Relaxed surfaces of Ge2InTeGa (Imma)

Miller indices refer to the conventional cell with roughly a = 4.3 Å, b = 4.2 Å, c = 30.4 Å. A slab's termination, or an adsorbate's site, needn't be the most stable one. Unless it was free, the lattice is the bulk crystal's, which may come from another functional.

A (101) slab (6 Ga, 12 Ge, 6 In and 6 Te atoms), relaxed in r2SCAN+rVV10:
30
Lattice="4.2215 0 0 2.1108 15.3456 0 0 0 26.6649" pbc="T T F"
Te 3.166 10.759 7.427
Ge 1.055 7.217 7.958
In 5.277 12.526 8.035
Ge 1.055 0.815 8.492
Ga 3.166 6.158 8.661
Ge 5.277 14.911 9.09
Ga 3.166 9.676 9.93
Ge 5.277 8.407 10.157
In 1.055 2.314 10.705
Te 3.166 4.279 10.711
In 5.277 13.677 11.465
Te 3.166 11.744 11.707
Ge 1.055 7.433 12.436
Ga 3.166 6.204 12.612
Ge 1.055 1.262 13.158
Ge 5.277 15.317 13.507
Ga 3.166 10.374 14.053
Ge 5.277 9.146 14.229
Te 3.166 4.834 14.958
In 1.055 2.902 15.2
Te 3.166 12.3 15.953
In 5.277 14.265 15.96
Ge 5.277 8.172 16.508
Ga 3.166 6.902 16.735
Ge 1.055 1.668 17.575
Ga 3.166 10.421 18.003
Ge 3.166 0.418 18.173
In 1.055 4.053 18.63
Ge 5.277 9.361 18.707
Te 3.166 5.82 19.238

A (112) slab (8 Ga, 16 Ge, 8 In and 8 Te atoms), relaxed in r2SCAN+rVV10:
40
Lattice="6.0616 0 0 -0.0908 15.4898 0 0 0 25.557" pbc="T T F"
Ge 0.912 0.45 7.566
Ge 5.061 8.141 7.863
In 2.928 14.157 7.889
Te 4.167 3.976 8.209
Ga 3.139 6.47 8.154
Te 2.178 11.352 8.158
Ge 5.311 14.671 9.009
Ge 0.839 6.924 9.063
In 2.362 1.993 9.22
Ga 3.761 9.577 9.411
In 0.711 12.788 10.139
Ga 5.433 5.287 10.191
Ge 3.827 0.266 10.686
Ge 2.363 8.029 10.779
Te 0.948 3.387 11.315
Te 5.304 10.693 11.338
Ge 3.934 6.381 11.849
Ge 2.253 14.135 11.845
In 5.442 1.282 12.481
Ga 0.821 8.816 12.525
Ga 2.392 4.896 13.032
In 3.832 12.431 13.076
Ge 5.34 7.332 13.708
Ge 0.869 15.067 13.712
Te 3.971 3.019 14.219
Te 2.265 10.325 14.242
Ge 0.85 5.683 14.778
Ge 5.448 13.447 14.871
In 2.502 0.924 15.418
Ga 3.841 8.425 15.366
Ga 5.514 4.135 16.146
In 0.851 11.72 16.337
Ge 2.373 6.788 16.494
Ge 3.872 14.531 16.548
Te 5.107 9.737 17.348
Te 1.035 2.361 17.399
Ga 0.073 7.243 17.403
Ge 4.213 5.571 17.694
In 0.194 15.045 17.668
Ge 2.3 13.262 17.991

A (105) slab (6 Ga, 12 Ge, 6 In and 6 Te atoms), relaxed in r2SCAN+rVV10 with the first 10 atoms held:
30
Lattice="4.2215 0 0 2.1108 18.6821 0 0 0 22.5847" pbc="T T F"
In 5.277 10.65 10.742
Te 5.277 18.172 10.707
Ge 1.055 3.099 10.798
Ge 3.166 14.174 10.894
Ga 3.166 6.443 11.079
Ga 3.166 2.11 11.506
Ge 5.277 13.061 11.691
Ge 1.055 5.455 11.786
In 3.166 16.586 11.843
Te 3.166 9.064 11.878
In 1.055 7.991 6.536
Te 5.277 15.786 7.001
Ge 1.055 0.722 7.442
Ge 3.166 11.751 7.753
Ga 5.277 18.294 7.928
Ga 3.166 4.17 8.04
Ge 5.277 10.441 8.046
In 3.166 14.36 8.239
Ge 1.055 3.001 8.267
Te 3.166 6.755 8.422
Te 3.166 1.799 14.163
Ge 1.055 5.552 14.318
In 5.277 12.875 14.345
Ga 3.166 4.383 14.545
Ge 3.166 16.794 14.539
Ga 3.166 8.942 14.657
Ge 5.277 15.484 14.831
Ge 1.055 7.831 15.142
Te 3.166 11.45 15.584
In 1.055 0.563 16.049

A (001) slab (4 Ga, 8 Ge, 4 In and 4 Te atoms), relaxed in r2SCAN+rVV10 with the first 10 atoms held:
20
Lattice="6.0616 0 0 0.1816 6.0589 0 0 0 29.5307" pbc="T T F"
Ge 5.327 0.757 11.392
Ge 2.387 3.787 11.392
Ga 3.857 2.272 12.608
Ga 0.917 5.302 12.608
Te 2.296 0.757 14.273
Te 5.417 3.787 14.273
In 0.826 2.272 16.224
In 3.947 5.302 16.224
Ge 5.327 0.757 17.633
Ge 2.387 3.787 17.633
Te 3.857 2.272 7.049
Ga 2.58 1.033 8.898
Ga 5.133 3.511 8.898
Ge 0.826 2.272 10.039
Ge 3.947 5.302 10.039
Ge 3.857 2.272 18.996
Ge 0.917 5.302 18.996
In 2.499 0.548 20.396
In 5.214 3.996 20.396
Te 3.947 5.302 22.448

A (103) slab (6 Ga, 12 Ge, 6 In and 6 Te atoms), relaxed in r2SCAN+rVV10:
30
Lattice="4.2215 0 0 2.1108 16.5327 0 0 0 25.8207" pbc="T T F"
Ge 1.055 4.553 7.862
Ga 3.166 5.741 7.868
Ge 3.166 14.082 8.225
Te 3.166 8.571 8.506
In 5.277 10.486 8.559
Ge 5.277 13.038 9.089
Te 3.166 1.316 9.223
In 3.166 16.116 9.99
Ge 1.055 4.664 10.374
Ga 3.166 3.432 10.812
Ga 3.166 7.903 11.192
In 5.277 12.171 11.641
Ge 1.055 6.753 11.687
Te 3.166 10.349 12.372
Ge 3.166 15.391 12.563
Ge 5.277 14.24 13.258
Te 3.166 2.75 13.449
Ge 1.055 6.346 14.134
In 1.055 0.928 14.18
Ga 3.166 5.196 14.628
Ga 3.166 9.667 15.009
Ge 5.277 8.435 15.447
In 5.277 13.516 15.831
Te 3.166 11.783 16.597
Ge 1.055 0.062 16.731
In 1.055 2.613 17.262
Te 3.166 4.528 17.315
Ge 5.277 15.55 17.595
Ga 3.166 7.358 17.953
Ge 5.277 8.546 17.959

A (1 1 10) slab (10 Ga, 20 Ge, 10 In and 10 Te atoms), relaxed in r2SCAN+rVV10:
50
Lattice="6.0616 0 0 -0.4541 21.4522 0 0 0 23.4755" pbc="T T F"
Ge 3.561 2.754 6.817
Ge 2.027 13.51 7.094
Ge 1.72 1.07 7.249
Te 1.945 17.931 7.173
Te 3.866 7.641 7.399
In 2.628 5.042 7.664
Ge 3.66 11.8 7.838
Ga 3.014 15.6 7.873
In 2.923 20.574 7.886
Ga 2.444 9.735 8.185
In 4.901 2.991 9.158
Ga 0.837 13.509 9.297
Te 5.167 15.785 9.447
Ge 0.593 1.004 9.467
Te 0.547 5.409 9.63
In 0.422 18.339 9.589
Ge 5.298 11.67 9.658
Ge 4.829 20.415 9.696
Ga 5.127 7.671 9.786
Ge 0.609 9.593 9.779
In 2.148 0.96 11.588
Ga 3.724 11.548 11.57
Ge 3.61 7.561 11.728
Ge 2.179 9.613 11.748
Te 2.153 13.753 11.678
Ge 3.372 20.335 11.72
Te 3.636 3.421 11.797
Ge 1.963 18.292 11.756
Ga 2.066 5.626 11.906
In 3.641 16.214 11.888
Ge 5.18 7.581 13.696
Ga 0.662 9.503 13.689
Ge 0.491 5.504 13.818
Te 5.242 11.765 13.846
Ge 0.506 18.212 13.78
In 4.913 20.287 13.886
Te 0.622 1.389 14.029
Ge 5.197 16.17 14.009
Ga 4.952 3.665 14.178
In 0.888 14.183 14.318
Ga 3.345 7.439 15.29
Ga 2.775 1.574 15.602
Ge 2.129 5.374 15.638
In 2.412 18.052 15.59
In 3.161 12.132 15.811
Te 1.923 9.533 16.076
Ge 4.069 16.104 16.227
Te 3.39 20.696 16.302
Ge 3.762 3.664 16.381
Ge 2.228 14.42 16.658

A (107) slab (8 Ga, 16 Ge, 8 In and 8 Te atoms), relaxed in r2SCAN+rVV10 with the first 15 atoms held:
40
Lattice="4.2215 0 0 2.1108 21.5071 0 0 0 26.1449" pbc="T T F"
Te 5.277 13.585 11.019
Ge 3.166 19.647 11.103
Ga 5.277 16.302 11.376
Ge 3.166 9.673 11.861
In 1.055 6.172 12.291
In 3.166 12.208 12.4
Ge 1.055 8.706 12.83
Ga 3.166 2.078 13.315
Ge 3.166 20.24 13.588
Te 3.166 4.794 13.672
Te 5.277 16.665 14.092
Ge 1.055 1.219 14.175
Ga 5.277 19.381 14.449
Ge 3.166 12.752 14.933
In 1.055 9.251 15.363
Te 5.277 20.4 7.458
Ga 5.277 17.868 7.657
Te 1.055 10.64 7.772
Ge 3.166 14.338 7.825
Ge 3.166 16.73 8.099
Ga 5.277 13.226 8.249
Ge 3.166 6.779 8.39
In 3.166 9.35 9.213
Ge 1.055 6.096 9.581
In 1.055 3.484 9.795
Ga 5.277 20.401 10.069
Te 3.166 1.709 10.585
Ge 3.166 17.232 10.584
In 3.166 15.352 15.561
Ge 5.277 11.81 15.916
Ga 3.166 5.251 16.462
Ge 1.055 1.869 16.635
Te 3.166 7.934 16.78
Ga 3.166 0.697 17.043
Te 5.277 19.584 17.135
Ge 1.055 4.238 17.239
In 5.277 13.171 18.192
Ge 3.166 15.758 18.164
In 3.166 18.517 19.155
Ge 5.277 15.35 19.601

A (011) slab (6 Ga, 12 Ge, 6 In and 6 Te atoms), relaxed in r2SCAN+rVV10:
30
Lattice="4.35 0 0 -2.175 15.3366 0 0 0 26.365" pbc="T T F"
Te 0 11.068 7.225
Ge 2.175 15.147 7.77
Ga 2.175 9.649 7.98
In 2.175 1.142 8.5
Ge 0 6.301 8.603
Ge 2.175 7.532 9.159
In 0 12.531 9.746
Ge 2.175 14.017 9.983
Te 2.175 3.287 10.525
Ga 0 4.987 10.703
Ga 2.175 8.629 11.384
Te 0 10.277 11.562
Ge 2.175 14.989 12.257
In 2.175 1.121 12.428
Ge 0 5.866 13.026
Ge 2.175 7.147 13.339
In 0 11.891 13.937
Ge 2.175 13.36 14.108
Te 2.175 2.735 14.803
Ga 0 4.384 14.981
Ga 2.175 8.026 15.662
Te 0 9.726 15.84
Ge 2.175 14.332 16.382
In 2.175 0.482 16.619
Ge 0 5.481 17.206
Ge 2.175 6.711 17.762
In 0 11.87 17.865
Ga 0 3.364 18.385
Ge 2.175 13.203 18.595
Te 2.175 1.944 19.14

A (114) slab (8 Ga, 16 Ge, 8 In and 8 Te atoms), relaxed in r2SCAN+rVV10:
40
Lattice="6.0616 0 0 2.8492 16.3544 0 0 0 25.5859" pbc="T T F"
Ge 2.272 3.126 7.707
Te 6.599 6.889 8.001
Ge 7.664 11.143 8.036
Ga 5.763 9.409 8.127
In 4.585 4.609 8.723
In 3.295 0.918 8.78
Te 5.045 14.605 8.876
Ge 3.465 9.815 9.048
Ge 0.637 3.166 9.639
Ga 6.478 12.457 9.773
Ga 1.991 8.026 9.985
Ge 5.258 1.299 10.534
Ge 5.067 10.697 10.883
Te 3.651 6.16 10.991
In 3.648 15.643 11.121
In 2.017 3.944 11.704
Ge 6.665 8.958 11.818
Te 8.115 13.347 11.763
Ge 3.718 2.009 12.383
Ga 3.546 11.272 12.72
Ga 5.183 7.327 12.866
Ge 2.162 0.235 13.202
Te 6.676 5.252 13.823
Ge 2.065 9.641 13.768
In 6.712 14.655 13.882
In 5.081 2.956 14.465
Te 5.078 12.439 14.595
Ge 3.662 7.902 14.703
Ge 0.622 0.946 15.052
Ga 6.738 10.573 15.601
Ga 2.251 6.142 15.813
Ge 8.092 15.433 15.947
Ge 5.264 8.784 16.537
Te 3.684 3.994 16.71
In 2.586 1.327 16.806
In 4.144 13.99 16.863
Ga 2.966 9.19 17.459
Ge 7.127 7.456 17.55
Te 2.131 11.71 17.585
Ge 6.458 15.473 17.879

A (100) slab (10 Ga, 20 Ge, 10 In and 10 Te atoms), relaxed in r2SCAN+rVV10 with the first 20 atoms held:
50
Lattice="4.2215 0 0 0 30.3813 0 0 0 25.2149" pbc="T T F"
Ge 3.166 0.684 11.52
Ga 1.055 5.709 11.52
Ge 3.166 6.925 11.52
Te 1.055 11.147 11.52
In 3.166 13.098 11.52
In 1.055 17.284 11.52
Te 3.166 19.234 11.52
Ge 1.055 23.456 11.52
Ga 3.166 24.672 11.52
Ge 1.055 29.697 11.52
In 3.166 2.093 13.695
Te 1.055 4.044 13.695
Ge 3.166 8.266 13.695
Ga 1.055 9.481 13.695
Ge 3.166 14.506 13.695
Ge 1.055 15.875 13.695
Ga 3.166 20.9 13.695
Ge 1.055 22.116 13.695
Te 3.166 26.338 13.695
In 1.055 28.288 13.695
Ge 1.055 29.652 6.878
Te 3.166 19.4 7.085
Ge 1.055 23.123 7.102
Ge 3.166 0.389 7.672
Ga 3.166 24.263 7.662
In 1.055 17.74 7.947
Ge 3.166 14.263 9.099
Te 1.055 4.233 9.243
Ge 3.166 7.898 9.226
In 1.055 28.395 9.227
Ge 1.055 15.587 9.423
Ga 3.166 20.889 9.358
Ge 1.055 22.171 9.402
Te 3.166 26.404 9.398
In 3.166 2.383 9.469
Ga 1.055 8.998 9.74
In 3.166 12.508 15.33
Ga 1.055 6.175 15.461
Te 3.166 19.071 15.654
Ge 1.055 23.39 15.814
Ga 3.166 24.662 15.844
Ge 1.055 29.923 15.821
Ge 3.166 7.288 15.985
Ge 3.166 0.882 16.09
Te 1.055 10.868 16.12
In 1.055 17.028 16.292
In 1.055 27.793 17.3
Ga 3.166 21.181 17.373
Ge 1.055 22.291 18.04
Te 3.166 26.135 18.142
